Relaxed structures from a DFT study of N at the coincidence interface of Ru(0001) with N-terminated WC-type TaN(0001)

They can include metastable forms and reference structures, such as a clean host or a free molecule. Learned potentials proposed many of the starting structures, and made any amorphous part.

A periodic cell (N53Ru96Ta39), relaxed in r2SCAN with the first 42 atoms held:
188
Lattice="10.8172 0 0 -5.4086 9.368 0 -5.4086 3.1227 22.3276" pbc="T T T"
Ta 5.382 3.135 19.034
Ta -2.513 3.827 19.01
Ta 0.411 4.533 19.034
Ta 3.305 5.283 19.022
Ta -4.585 6.02 19.01
Ta -1.65 6.718 19.01
Ta 1.244 7.453 19.029
Ta -6.669 8.159 19.029
Ta -3.723 8.896 19.034
Ta -0.824 9.621 19.022
Ta -8.732 10.321 19.029
Ta -5.82 11.028 19.022
Ta -2.916 11.767 19.061
N -2.916 5.522 20.111
N -0.888 3.342 20.158
N -5.817 4.856 20.158
N -0.02 6.228 20.165
N -4.975 7.676 20.165
N -2.042 8.367 20.158
N -9.161 12.029 20.165
N 2.049 4.13 20.273
N 2.893 6.957 20.268
N 0.831 9.142 20.268
N -7.063 9.834 20.268
N -4.194 10.517 20.273
N -1.194 11.285 20.273
Ru 2.553 5.537 21.945
Ru -0.228 10.146 21.945
Ru -5.663 10.25 21.945
Ru 3.923 3.107 22.012
Ru 1.165 3.283 22.012
Ru -6.988 7.843 22.005
Ru 1.131 7.888 22.005
Ru -8.298 10.202 22.005
Ru -3.017 10.175 22.012
Ru -4.207 3.129 22.051
Ru -1.509 3.239 22.06
Ru -5.596 5.445 22.06
Ru -2.916 5.522 22.095
Ru -0.198 5.599 22.051
Ru -4.342 7.836 22.051
Ru -1.642 7.881 22.06
Ru -1.56 3.182 1.748
Ru -2.915 5.522 1.73
Ru 5.198 5.518 1.748
Ru -1.567 7.866 1.748
Ru -0.221 0.829 1.785
Ru 2.486 0.839 1.797
Ru 5.21 0.834 1.784
Ru 7.916 0.831 1.753
Ru 1.145 3.186 1.797
Ru 3.848 3.173 1.797
Ru 6.573 3.17 1.755
Ru -0.215 5.546 1.756
Ru 2.49 5.534 1.784
Ru -4.288 7.849 1.755
Ru 1.14 7.879 1.753
Ru 3.832 7.856 1.752
Ru -0.203 2.398 3.897
Ru 2.493 2.398 3.925
Ru 5.197 2.402 3.902
Ru 7.912 2.397 3.873
Ru -1.558 4.741 3.858
Ru 1.138 4.738 3.902
Ru 3.841 4.734 3.898
Ru 6.548 4.736 3.858
Ru -2.919 7.087 3.859
Ru -0.215 7.092 3.874
Ru 2.486 7.085 3.909
Ru 5.191 7.074 3.873
Ru -4.264 9.423 3.902
Ru -1.567 9.431 3.898
Ru 1.147 9.43 3.909
Ru 3.848 9.416 3.909
Ru -1.56 3.181 6.026
Ru 6.557 3.183 6.026
Ru -2.916 5.522 6.003
Ru -0.217 5.526 6.026
Ru 2.491 5.519 6.024
Ru 5.197 5.519 6.026
Ru -4.269 7.856 6.026
Ru -1.566 7.866 6.025
Ru 1.137 7.864 6.035
Ru 3.847 7.861 6.035
Ru -5.618 10.207 6.024
Ru -0.213 10.208 6.024
Ru 2.495 10.209 6.035
Ru 1.135 3.19 6.059
Ru 3.857 3.18 6.059
Ru -2.921 10.196 6.059
Ru 7.897 2.41 8.142
Ru -1.568 4.737 8.126
Ru 6.549 4.747 8.126
Ru -2.91 7.08 8.126
Ru -0.219 7.072 8.142
Ru 5.211 7.082 8.143
Ru -0.217 2.374 8.177
Ru 2.494 2.399 8.167
Ru 5.217 2.374 8.18
Ru 1.153 4.769 8.181
Ru 3.829 4.761 8.177
Ru 2.498 7.039 8.17
Ru -4.298 9.422 8.182
Ru -1.538 9.43 8.177
Ru 1.1 9.442 8.17
Ru 3.881 9.45 8.17
N 2.491 8.642 9.517
Ru 3.879 3.121 10.188
Ru -1.481 3.23 10.208
Ru 1.179 3.236 10.19
Ru 6.611 3.172 10.196
Ru 5.202 5.427 10.209
Ru -2.916 5.521 10.182
Ru -0.236 5.576 10.197
Ru -4.301 7.816 10.198
Ru -1.647 7.908 10.208
Ru -2.98 10.21 10.19
Ru 2.535 5.405 10.373
Ru -0.333 10.227 10.371
Ru -5.539 10.3 10.374
Ru 0.997 7.798 10.456
Ru 3.973 7.773 10.456
Ru 2.513 10.36 10.453
N 4.193 1.922 12.024
N 2.056 4.11 12.024
N -4.179 10.533 12.024
N 7.061 2.64 12.089
N -0.883 3.343 12.126
N 4.998 4.851 12.126
N 0.001 6.237 12.089
N 2.924 6.941 12.054
N -4.992 7.689 12.089
N -2.044 8.37 12.126
N 0.803 9.124 12.053
N -7.064 9.868 12.054
N -2.916 5.521 12.158
Ta 2.493 2.399 13.224
Ta 5.392 3.122 13.258
Ta -2.51 3.828 13.261
Ta 0.417 4.549 13.258
Ta 3.311 5.272 13.274
Ta -4.585 6.018 13.26
Ta -1.651 6.718 13.261
Ta 1.254 7.449 13.281
Ta -6.67 8.169 13.281
Ta -3.74 8.894 13.257
Ta -0.837 9.621 13.274
Ta 2.077 10.315 13.28
Ta -5.813 11.04 13.274
N -3.754 2.635 14.742
N -0.833 3.346 14.747
N 2.069 4.071 14.733
N 4.976 4.806 14.747
N 0.003 6.24 14.742
N 2.904 6.964 14.742
N -4.997 7.69 14.742
N -2.073 8.413 14.746
N 0.832 9.129 14.741
N -7.075 9.841 14.741
N -4.152 10.564 14.733
N -1.256 11.298 14.733
N -2.916 5.522 14.755
Ta 2.493 2.399 16.145
Ta 5.398 3.123 16.144
Ta -2.501 3.837 16.139
Ta 0.413 4.554 16.144
Ta 3.319 5.279 16.148
Ta -4.583 6.005 16.139
Ta -1.664 6.724 16.139
Ta -3.742 8.889 16.143
Ta -0.835 9.611 16.148
Ta -5.824 11.042 16.148
Ta 1.244 7.444 16.152
Ta -6.661 8.163 16.152
Ta 2.077 10.326 16.152
N -3.752 2.637 17.542
N -0.833 3.343 17.538
N 4.973 4.807 17.538
N -2.916 5.522 17.521
N 0 6.24 17.542
N -4.996 7.687 17.541
N -2.071 8.415 17.538
N 2.069 4.07 17.562
N 2.899 6.962 17.564
N 0.833 9.133 17.563
N -7.071 9.838 17.564
N -4.151 10.565 17.563
N -1.257 11.298 17.562

A periodic cell (N53Ru96Ta39), relaxed in r2SCAN with the first 42 atoms held:
188
Lattice="10.8172 0 0 -5.4086 9.368 0 -5.4086 3.1227 22.3276" pbc="T T T"
Ta 5.382 3.135 19.034
Ta -2.513 3.827 19.01
Ta 0.411 4.533 19.034
Ta 3.305 5.283 19.022
Ta -4.585 6.02 19.01
Ta -1.65 6.718 19.01
Ta 1.244 7.453 19.029
Ta -6.669 8.159 19.029
Ta -3.723 8.896 19.034
Ta -0.824 9.621 19.022
Ta -8.732 10.321 19.029
Ta -5.82 11.028 19.022
Ta -2.916 11.767 19.061
N -2.916 5.522 20.111
N -0.888 3.342 20.158
N -5.817 4.856 20.158
N -0.02 6.228 20.165
N -4.975 7.676 20.165
N -2.042 8.367 20.158
N -9.161 12.029 20.165
N 2.049 4.13 20.273
N 2.893 6.957 20.268
N 0.831 9.142 20.268
N -7.063 9.834 20.268
N -4.194 10.517 20.273
N -1.194 11.285 20.273
Ru 2.553 5.537 21.945
Ru -0.228 10.146 21.945
Ru -5.663 10.25 21.945
Ru 3.923 3.107 22.012
Ru 1.165 3.283 22.012
Ru -6.988 7.843 22.005
Ru 1.131 7.888 22.005
Ru -8.298 10.202 22.005
Ru -3.017 10.175 22.012
Ru -4.207 3.129 22.051
Ru -1.509 3.239 22.06
Ru -5.596 5.445 22.06
Ru -2.916 5.522 22.095
Ru -0.198 5.599 22.051
Ru -4.342 7.836 22.051
Ru -1.642 7.881 22.06
Ru 7.923 0.836 1.747
Ru -1.553 3.186 1.747
Ru -2.909 5.525 1.731
Ru 1.147 7.882 1.748
Ru -0.212 0.833 1.782
Ru 2.494 0.841 1.798
Ru 5.216 0.837 1.787
Ru 1.152 3.19 1.796
Ru 3.856 3.178 1.796
Ru 6.581 3.174 1.753
Ru 2.5 5.538 1.786
Ru 5.204 5.521 1.752
Ru -0.208 5.551 1.754
Ru -4.281 7.852 1.757
Ru -1.559 7.871 1.75
Ru 3.842 7.858 1.755
Ru -0.188 2.404 3.892
Ru 2.51 2.403 3.923
Ru 5.214 2.405 3.901
Ru 7.926 2.402 3.873
Ru 1.154 4.747 3.894
Ru 3.857 4.742 3.902
Ru 6.566 4.742 3.86
Ru -1.542 4.75 3.857
Ru -2.9 7.091 3.865
Ru -0.199 7.101 3.877
Ru 2.502 7.092 3.909
Ru 5.203 7.082 3.888
Ru -4.25 9.432 3.903
Ru -1.55 9.439 3.901
Ru 1.163 9.44 3.906
Ru 3.865 9.429 3.897
Ru 7.927 0.848 6.03
Ru -0.187 0.851 6.034
Ru -1.536 3.196 6.023
Ru 1.163 3.194 6.046
Ru 3.879 3.184 6.041
Ru 6.582 3.189 6.027
Ru -2.889 5.529 6.009
Ru -0.193 5.543 6.025
Ru 2.514 5.535 6.04
Ru 5.229 5.526 6.033
Ru -4.236 7.875 6.008
Ru -1.54 7.869 6.037
Ru 1.157 7.885 6.015
Ru 3.865 7.885 6.028
Ru 5.232 0.847 6.056
Ru -2.897 10.214 6.061
Ru 7.936 2.412 8.136
Ru 6.596 4.744 8.131
Ru -1.526 4.76 8.13
Ru -2.899 7.088 8.137
Ru 5.27 7.143 8.132
Ru -0.176 2.404 8.168
Ru 2.54 2.429 8.18
Ru 5.231 2.407 8.184
Ru 3.883 4.7 8.151
Ru 1.159 4.757 8.156
Ru -0.159 7.106 8.154
Ru 2.491 7.125 8.175
Ru -4.26 9.42 8.182
Ru -1.53 9.435 8.17
Ru 1.19 9.419 8.194
Ru 3.874 9.468 8.165
N 3.884 6.435 9.519
Ru 6.67 3.133 10.202
Ru -1.454 3.248 10.212
Ru 1.222 3.256 10.191
Ru -2.881 5.518 10.18
Ru -0.176 5.626 10.208
Ru -1.62 7.901 10.211
Ru -2.965 10.236 10.193
Ru 2.573 10.278 10.231
Ru 3.922 3.047 10.264
Ru -4.22 7.888 10.269
Ru 1.083 7.911 10.319
Ru -0.203 10.201 10.278
Ru -5.554 10.285 10.316
Ru 2.453 5.44 10.414
Ru 5.312 5.403 10.356
Ru 3.872 8.065 10.536
N 4.161 1.93 12.03
N 2.038 4.106 12.034
N 0.796 9.111 12.012
N -7.101 9.806 11.989
N -4.197 10.53 12.018
N 7.001 2.664 12.124
N -0.899 3.338 12.13
N -0.02 6.194 12.124
N 2.888 6.946 12.072
N -5.026 7.678 12.09
N -2.048 8.358 12.116
N 4.998 4.79 12.166
N -2.924 5.504 12.161
Ta 2.469 2.386 13.231
Ta -3.747 8.88 13.242
Ta 2.059 10.31 13.246
Ta 5.367 3.106 13.292
Ta -2.532 3.811 13.263
Ta 0.395 4.53 13.268
Ta 3.304 5.275 13.29
Ta -4.594 6.015 13.274
Ta -1.675 6.709 13.267
Ta 1.227 7.442 13.265
Ta -6.684 8.152 13.295
Ta -0.842 9.611 13.253
Ta -5.843 11.016 13.252
N -0.848 3.335 14.749
N 2.057 4.064 14.736
N -0.01 6.232 14.746
N 2.89 6.957 14.746
N -5.009 7.681 14.745
N -2.086 8.405 14.742
N 0.819 9.125 14.725
N -7.089 9.836 14.727
N -4.171 10.553 14.723
N -1.277 11.283 14.739
N -3.764 2.627 14.75
N 4.961 4.803 14.764
N -2.93 5.517 14.758
Ta 2.481 2.391 16.146
Ta -2.511 3.83 16.141
Ta 0.402 4.548 16.146
Ta -4.593 6 16.146
Ta -1.673 6.719 16.14
Ta 1.234 7.44 16.148
Ta -3.752 8.882 16.14
Ta -0.845 9.605 16.14
Ta 2.067 10.321 16.141
Ta -5.835 11.036 16.141
Ta 5.388 3.116 16.153
Ta 3.308 5.275 16.154
Ta -6.671 8.16 16.154
N -3.756 2.631 17.542
N -0.839 3.337 17.537
N 4.966 4.804 17.542
N -2.921 5.518 17.523
N -0.005 6.239 17.542
N -5.002 7.686 17.542
N -2.076 8.412 17.536
N 2.063 4.065 17.564
N 2.891 6.96 17.564
N 0.828 9.131 17.559
N -7.078 9.836 17.561
N -4.159 10.56 17.561
N -1.265 11.292 17.563

A periodic cell (N53Ru95Ta39), relaxed in r2SCAN with the first 42 atoms held:
187
Lattice="10.8172 0 0 -5.4086 9.368 0 -5.4086 3.1227 22.3276" pbc="T T T"
Ta 5.382 3.135 19.034
Ta -2.513 3.827 19.01
Ta 0.411 4.533 19.034
Ta 3.305 5.283 19.022
Ta -4.585 6.02 19.01
Ta -1.65 6.718 19.01
Ta 1.244 7.453 19.029
Ta -6.669 8.159 19.029
Ta -3.723 8.896 19.034
Ta -0.824 9.621 19.022
Ta -8.732 10.321 19.029
Ta -5.82 11.028 19.022
Ta -2.916 11.767 19.061
N -2.916 5.522 20.111
N -0.888 3.342 20.158
N -5.817 4.856 20.158
N -0.02 6.228 20.165
N -4.975 7.676 20.165
N -2.042 8.367 20.158
N -9.161 12.029 20.165
N 2.049 4.13 20.273
N 2.893 6.957 20.268
N 0.831 9.142 20.268
N -7.063 9.834 20.268
N -4.194 10.517 20.273
N -1.194 11.285 20.273
Ru 2.553 5.537 21.945
Ru -0.228 10.146 21.945
Ru -5.663 10.25 21.945
Ru 3.923 3.107 22.012
Ru 1.165 3.283 22.012
Ru -6.988 7.843 22.005
Ru 1.131 7.888 22.005
Ru -8.298 10.202 22.005
Ru -3.017 10.175 22.012
Ru -4.207 3.129 22.051
Ru -1.509 3.239 22.06
Ru -5.596 5.445 22.06
Ru -2.916 5.522 22.095
Ru -0.198 5.599 22.051
Ru -4.342 7.836 22.051
Ru -1.642 7.881 22.06
Ru 7.907 0.839 1.748
Ru -2.925 5.527 1.737
Ru -0.229 0.835 1.793
Ru 2.475 0.843 1.804
Ru 5.198 0.837 1.793
Ru -1.57 3.19 1.757
Ru 1.138 3.193 1.801
Ru 3.839 3.18 1.8
Ru 6.562 3.176 1.764
Ru 2.481 5.536 1.789
Ru 5.188 5.523 1.755
Ru -0.222 5.553 1.761
Ru -4.298 7.854 1.76
Ru -1.575 7.871 1.753
Ru 1.129 7.882 1.757
Ru 3.826 7.861 1.758
Ru -0.223 2.408 3.895
Ru 2.472 2.411 3.934
Ru 5.178 2.409 3.898
Ru 7.894 2.409 3.885
Ru 3.819 4.745 3.911
Ru 6.528 4.745 3.871
Ru -1.578 4.753 3.871
Ru 1.122 4.751 3.91
Ru -2.94 7.097 3.867
Ru -0.229 7.104 3.889
Ru 2.47 7.095 3.9
Ru 5.167 7.087 3.886
Ru -4.291 9.436 3.909
Ru -1.586 9.444 3.905
Ru 1.123 9.441 3.908
Ru 3.831 9.426 3.91
Ru 7.87 0.856 6.015
Ru -2.946 5.54 6.015
Ru -0.245 5.548 6.042
Ru 5.164 5.541 6.045
Ru -4.312 7.875 6.038
Ru -1.601 7.883 6.03
Ru 2.449 0.848 6.066
Ru -0.259 0.855 6.076
Ru 5.164 0.856 6.066
Ru -1.592 3.2 6.05
Ru 1.101 3.204 6.071
Ru 3.819 3.192 6.07
Ru 6.514 3.196 6.053
Ru 2.461 5.552 6.07
Ru 1.116 7.885 6.065
Ru 3.803 7.886 6.068
Ru -1.607 4.767 8.142
Ru 6.513 4.76 8.139
Ru -2.965 7.101 8.13
Ru -0.255 2.42 8.214
Ru 2.443 2.416 8.197
Ru 5.153 2.408 8.217
Ru 7.852 2.456 8.17
Ru 1.109 4.777 8.193
Ru 3.798 4.762 8.196
Ru -0.247 7.117 8.159
Ru 2.452 7.1 8.235
Ru 5.138 7.107 8.175
Ru -4.339 9.447 8.197
Ru -1.605 9.446 8.179
Ru 1.071 9.428 8.202
Ru 3.81 9.446 8.233
N 2.414 10.264 9.32
Ru 3.803 3.134 10.224
Ru 1.14 3.276 10.233
Ru 5.183 5.435 10.224
Ru -2.948 5.547 10.182
Ru -0.249 5.635 10.21
Ru -4.37 7.834 10.217
Ru -1.701 7.918 10.206
Ru -3.07 10.23 10.24
Ru 6.518 3.18 10.278
Ru -1.507 3.326 10.286
Ru 2.492 5.504 10.345
Ru 1.031 7.873 10.313
Ru 3.831 7.821 10.362
Ru -0.404 10.21 10.394
Ru -5.647 10.274 10.353
N 4.225 1.892 12.037
N 2.083 4.088 12.024
N 2.943 6.932 12.006
N 0.84 9.118 11.955
N -6.97 9.781 11.98
N -4.111 10.518 12.046
N 7.091 2.599 12.067
N -0.823 3.353 12.13
N 5.031 4.845 12.133
N 0.005 6.165 12.124
N -4.901 7.675 12.127
N -2.021 8.339 12.137
N -2.886 5.512 12.159
Ta 2.531 2.389 13.235
Ta 5.432 3.118 13.249
Ta -2.493 3.8 13.249
Ta 1.271 7.436 13.236
Ta -6.625 8.145 13.244
Ta 2.134 10.286 13.181
Ta -5.795 11.008 13.243
Ta 0.451 4.525 13.28
Ta 3.338 5.265 13.26
Ta -4.551 5.996 13.275
Ta -1.621 6.698 13.27
Ta -3.694 8.885 13.27
Ta -0.787 9.593 13.254
N -3.727 2.623 14.726
N -0.815 3.329 14.745
N 2.099 4.06 14.737
N 4.999 4.796 14.749
N 0.026 6.227 14.745
N 2.921 6.95 14.719
N -4.974 7.679 14.749
N 0.859 9.114 14.704
N -7.049 9.824 14.707
N -4.132 10.556 14.734
N -1.228 11.285 14.727
N -2.896 5.506 14.757
N -2.046 8.401 14.752
Ta 2.511 2.39 16.147
Ta 5.419 3.112 16.139
Ta -2.484 3.824 16.134
Ta 0.429 4.544 16.147
Ta 3.336 5.272 16.141
Ta -4.567 5.996 16.142
Ta -1.646 6.714 16.142
Ta 1.263 7.436 16.135
Ta -6.646 8.155 16.137
Ta -3.725 8.881 16.147
Ta -0.813 9.602 16.139
Ta 2.095 10.315 16.119
Ta -5.81 11.032 16.138
N -3.739 2.625 17.534
N -0.823 3.335 17.537
N 4.982 4.8 17.537
N -2.904 5.513 17.522
N 0.013 6.238 17.541
N -4.989 7.683 17.541
N -2.057 8.411 17.538
N 2.081 4.065 17.562
N 2.908 6.958 17.557
N 0.847 9.129 17.553
N -7.065 9.832 17.553
N -4.143 10.561 17.562
N -1.245 11.291 17.561

A periodic cell (N53Ru96Ta39), relaxed in r2SCAN with the first 42 atoms held:
188
Lattice="10.8172 0 0 -5.4086 9.368 0 -5.4086 3.1227 22.3276" pbc="T T T"
Ta 5.382 3.135 19.034
Ta -2.513 3.827 19.01
Ta 0.411 4.533 19.034
Ta 3.305 5.283 19.022
Ta -4.585 6.02 19.01
Ta -1.65 6.718 19.01
Ta 1.244 7.453 19.029
Ta -6.669 8.159 19.029
Ta -3.723 8.896 19.034
Ta -0.824 9.621 19.022
Ta -8.732 10.321 19.029
Ta -5.82 11.028 19.022
Ta -2.916 11.767 19.061
N -2.916 5.522 20.111
N -0.888 3.342 20.158
N -5.817 4.856 20.158
N -0.02 6.228 20.165
N -4.975 7.676 20.165
N -2.042 8.367 20.158
N -9.161 12.029 20.165
N 2.049 4.13 20.273
N 2.893 6.957 20.268
N 0.831 9.142 20.268
N -7.063 9.834 20.268
N -4.194 10.517 20.273
N -1.194 11.285 20.273
Ru 2.553 5.537 21.945
Ru -0.228 10.146 21.945
Ru -5.663 10.25 21.945
Ru 3.923 3.107 22.012
Ru 1.165 3.283 22.012
Ru -6.988 7.843 22.005
Ru 1.131 7.888 22.005
Ru -8.298 10.202 22.005
Ru -3.017 10.175 22.012
Ru -4.207 3.129 22.051
Ru -1.509 3.239 22.06
Ru -5.596 5.445 22.06
Ru -2.916 5.522 22.095
Ru -0.198 5.599 22.051
Ru -4.342 7.836 22.051
Ru -1.642 7.881 22.06
Ru 7.92 0.832 1.745
Ru -1.557 3.181 1.747
Ru -2.913 5.522 1.731
Ru 5.2 5.517 1.75
Ru -1.563 7.865 1.749
Ru 1.142 7.877 1.747
Ru 3.836 7.854 1.749
Ru -0.216 0.828 1.785
Ru 2.488 0.837 1.796
Ru 5.211 0.833 1.784
Ru 1.147 3.186 1.796
Ru 3.852 3.173 1.796
Ru 6.577 3.169 1.752
Ru -0.212 5.548 1.757
Ru 2.494 5.533 1.788
Ru -4.285 7.849 1.756
Ru -0.198 2.391 3.896
Ru 2.501 2.395 3.92
Ru 5.205 2.396 3.891
Ru 7.921 2.389 3.875
Ru -1.556 4.74 3.854
Ru 1.146 4.74 3.901
Ru 3.847 4.732 3.894
Ru 6.557 4.735 3.856
Ru -2.916 7.085 3.862
Ru -0.207 7.093 3.886
Ru 2.49 7.08 3.905
Ru 5.195 7.073 3.881
Ru -4.262 9.423 3.9
Ru -1.561 9.431 3.897
Ru 1.154 9.431 3.896
Ru 3.856 9.417 3.898
Ru -1.552 3.18 6.024
Ru 1.151 3.176 6.034
Ru 3.86 3.17 6.044
Ru 6.572 3.174 6.011
Ru -2.91 5.525 6.001
Ru -0.217 5.526 6.023
Ru 2.504 5.524 6.044
Ru 5.212 5.524 6.023
Ru -4.269 7.854 6.039
Ru -1.565 7.865 6.026
Ru 1.148 7.877 6.03
Ru 3.865 7.866 6.02
Ru -0.195 10.203 6.042
Ru 2.51 10.199 6.033
Ru -5.62 10.202 6.056
Ru -2.912 10.2 6.06
Ru 7.931 2.382 8.145
Ru -1.573 4.742 8.113
Ru 6.579 4.729 8.107
Ru -2.913 7.083 8.134
Ru -0.247 7.109 8.124
Ru -0.19 2.404 8.18
Ru 2.505 2.411 8.171
Ru 5.234 2.381 8.157
Ru 1.128 4.747 8.162
Ru 3.878 4.73 8.162
Ru 2.509 7.101 8.166
Ru 5.185 7.079 8.17
Ru -4.281 9.426 8.181
Ru -1.546 9.432 8.178
Ru 3.859 9.402 8.195
Ru 1.151 9.451 8.167
N 1.517 6.131 9.635
Ru 3.925 3.052 10.181
Ru 6.664 3.127 10.204
Ru 1.222 3.192 10.236
Ru -1.472 3.255 10.207
Ru 5.302 5.417 10.188
Ru -2.918 5.522 10.174
Ru -4.324 7.822 10.219
Ru -1.675 7.921 10.223
Ru -2.973 10.22 10.196
Ru -0.277 5.589 10.267
Ru 3.878 7.804 10.345
Ru 1.108 7.97 10.284
Ru -0.243 10.202 10.329
Ru 2.562 10.226 10.261
Ru -5.577 10.29 10.348
Ru 2.87 5.308 10.637
N 4.175 1.934 12.019
N 0.792 9.127 11.993
N -7.069 9.843 11.983
N -4.187 10.53 12.018
N 7.016 2.674 12.112
N -0.895 3.36 12.126
N 2.067 4.103 12.088
N 4.971 4.856 12.124
N -0.01 6.195 12.138
N 2.92 6.967 12.05
N -4.954 7.696 12.112
N -2.056 8.36 12.129
N -2.925 5.529 12.158
Ta 2.482 2.388 13.24
Ta 2.071 10.321 13.23
Ta 5.369 3.134 13.264
Ta -2.529 3.829 13.262
Ta 0.408 4.536 13.287
Ta 3.306 5.289 13.333
Ta -4.601 6.018 13.272
Ta -1.655 6.711 13.271
Ta 1.246 7.447 13.261
Ta -6.663 8.172 13.26
Ta -3.738 8.899 13.264
Ta -0.838 9.617 13.255
Ta -5.83 11.038 13.252
N -3.76 2.635 14.739
N 2.899 6.975 14.746
N -5.002 7.692 14.744
N -2.074 8.413 14.748
N 0.83 9.133 14.715
N -7.08 9.844 14.715
N -4.164 10.566 14.733
N -1.264 11.295 14.733
N -0.844 3.344 14.75
N 2.064 4.068 14.761
N 4.973 4.81 14.761
N -2.922 5.523 14.757
N -0.001 6.238 14.754
Ta 5.395 3.121 16.146
Ta -2.507 3.836 16.14
Ta -4.586 6.007 16.144
Ta -1.667 6.725 16.143
Ta 1.241 7.448 16.145
Ta -6.665 8.168 16.146
Ta -3.746 8.889 16.145
Ta -0.837 9.611 16.14
Ta 2.073 10.327 16.134
Ta -5.83 11.042 16.141
Ta 2.488 2.397 16.152
Ta 0.407 4.553 16.155
Ta 3.314 5.282 16.166
N -3.754 2.634 17.539
N -0.838 3.34 17.538
N 4.972 4.807 17.542
N -2.918 5.522 17.523
N -0.001 6.244 17.543
N -5 7.689 17.542
N -2.071 8.417 17.537
N 2.067 4.068 17.569
N 2.896 6.968 17.564
N 0.832 9.135 17.557
N -7.076 9.839 17.558
N -4.156 10.564 17.562
N -1.259 11.296 17.562
